Relaxed structures: CsRb2MnO4

Hydrostatic pressure was applied to CsRb2MnO4. The atoms and the lattice relaxed at each pressure.

CsRb2MnO4 (I-42m), spin-polarized, unstable to distortion according to a learned potential, relaxed in PBEsol (Quantum ESPRESSO):
{"group": "I-42m", "cell": {"a": 6.684, "c": 7.532}, "sites": [["Cs", "2a", 0, 0, 0], ["Mn", "2b", 0, 0, 0.5], ["O", "8i", 0.1479, 0.1479, 0.3717], ["Rb", "4d", 0, 0.5, 0.25]]}

CsRb2MnO4 (I-42m), spin-polarized, unstable to distortion according to a learned potential, relaxed in r2SCAN (our DFT code):
{"group": "I-42m", "cell": {"a": 6.716, "c": 7.628}, "sites": [["Cs", "2a", 0, 0, 0], ["Mn", "2b", 0, 0, 0.5], ["O", "8i", 0.1472, 0.1472, 0.374], ["Rb", "4d", 0, 0.5, 0.25]]}

CsRb2MnO4 (I-42m), spin-polarized, unstable to distortion according to a learned potential, relaxed in rMS-RPBEl (VASP):
{"group": "I-42m", "cell": {"a": 6.897, "c": 7.98}, "sites": [["Cs", "2a", 0, 0, 0], ["Mn", "2b", 0, 0, 0.5], ["O", "8i", 0.1449, 0.1449, 0.3768], ["Rb", "4d", 0, 0.5, 0.25]]}

CsRb2MnO4 (I-42m), at 0.5 GPa, spin-polarized, relaxed in HSE06 (our DFT code):
{"group": "I-42m", "cell": {"a": 6.707, "c": 7.654}, "sites": [["Cs", "2a", 0, 0, 0], ["Mn", "2b", 0, 0, 0.5], ["O", "8i", 0.146, 0.146, 0.3746], ["Rb", "4d", 0, 0.5, 0.25]]}

CsRb2MnO4 (I-42m), at 0.5 GPa, spin-polarized, relaxed in PBEsol (Quantum ESPRESSO):
{"group": "I-42m", "cell": {"a": 6.657, "c": 7.481}, "sites": [["Cs", "2a", 0, 0, 0], ["Mn", "2b", 0, 0, 0.5], ["O", "8i", 0.1486, 0.1486, 0.3713], ["Rb", "4d", 0, 0.5, 0.25]]}

CsRb2MnO4 (I-42m), at 0.5 GPa, spin-polarized, relaxed in r2SCAN (our DFT code):
{"group": "I-42m", "cell": {"a": 6.69, "c": 7.578}, "sites": [["Cs", "2a", 0, 0, 0], ["Mn", "2b", 0, 0, 0.5], ["O", "8i", 0.1478, 0.1478, 0.3735], ["Rb", "4d", 0, 0.5, 0.25]]}

CsRb2MnO4 (I-42m), at 0.5 GPa, spin-polarized, relaxed in rMS-RPBEl (VASP):
{"group": "I-42m", "cell": {"a": 6.869, "c": 7.888}, "sites": [["Cs", "2a", 0, 0, 0], ["Mn", "2b", 0, 0, 0.5], ["O", "8i", 0.1454, 0.1454, 0.3757], ["Rb", "4d", 0, 0.5, 0.25]]}

CsRb2MnO4 (I-42m), at 1 GPa, spin-polarized, relaxed in HSE06 (our DFT code):
{"group": "I-42m", "cell": {"a": 6.681, "c": 7.602}, "sites": [["Cs", "2a", 0, 0, 0], ["Mn", "2b", 0, 0, 0.5], ["O", "8i", 0.1466, 0.1466, 0.3741], ["Rb", "4d", 0, 0.5, 0.25]]}

CsRb2MnO4 (I-42m), at 1 GPa, spin-polarized, relaxed in PBEsol (Quantum ESPRESSO):
{"group": "I-42m", "cell": {"a": 6.632, "c": 7.433}, "sites": [["Cs", "2a", 0, 0, 0], ["Mn", "2b", 0, 0, 0.5], ["O", "8i", 0.1493, 0.1493, 0.3709], ["Rb", "4d", 0, 0.5, 0.25]]}

CsRb2MnO4 (I-42m), at 1 GPa, spin-polarized, relaxed in r2SCAN (our DFT code):
{"group": "I-42m", "cell": {"a": 6.666, "c": 7.532}, "sites": [["Cs", "2a", 0, 0, 0], ["Mn", "2b", 0, 0, 0.5], ["O", "8i", 0.1484, 0.1484, 0.3732], ["Rb", "4d", 0, 0.5, 0.25]]}

CsRb2MnO4 (I-42m), at 1 GPa, spin-polarized, relaxed in rMS-RPBEl (VASP):
{"group": "I-42m", "cell": {"a": 6.841, "c": 7.822}, "sites": [["Cs", "2a", 0, 0, 0], ["Mn", "2b", 0, 0, 0.5], ["O", "8i", 0.146, 0.146, 0.375], ["Rb", "4d", 0, 0.5, 0.25]]}

CsRb2MnO4 (I-42m), at 1.5 GPa, spin-polarized, relaxed in HSE06 (our DFT code):
{"group": "I-42m", "cell": {"a": 6.657, "c": 7.554}, "sites": [["Cs", "2a", 0, 0, 0], ["Mn", "2b", 0, 0, 0.5], ["O", "8i", 0.1472, 0.1472, 0.3737], ["Rb", "4d", 0, 0.5, 0.25]]}

CsRb2MnO4 (I-42m), at 1.5 GPa, spin-polarized, relaxed in PBEsol (Quantum ESPRESSO):
{"group": "I-42m", "cell": {"a": 6.609, "c": 7.391}, "sites": [["Cs", "2a", 0, 0, 0], ["Mn", "2b", 0, 0, 0.5], ["O", "8i", 0.1499, 0.1499, 0.3707], ["Rb", "4d", 0, 0.5, 0.25]]}

CsRb2MnO4 (I-42m), at 1.5 GPa, spin-polarized, relaxed in r2SCAN (our DFT code):
{"group": "I-42m", "cell": {"a": 6.643, "c": 7.488}, "sites": [["Cs", "2a", 0, 0, 0], ["Mn", "2b", 0, 0, 0.5], ["O", "8i", 0.149, 0.149, 0.3729], ["Rb", "4d", 0, 0.5, 0.25]]}

CsRb2MnO4 (I-42m), at 1.5 GPa, spin-polarized, relaxed in rMS-RPBEl (VASP):
{"group": "I-42m", "cell": {"a": 6.813, "c": 7.765}, "sites": [["Cs", "2a", 0, 0, 0], ["Mn", "2b", 0, 0, 0.5], ["O", "8i", 0.1466, 0.1466, 0.3744], ["Rb", "4d", 0, 0.5, 0.25]]}
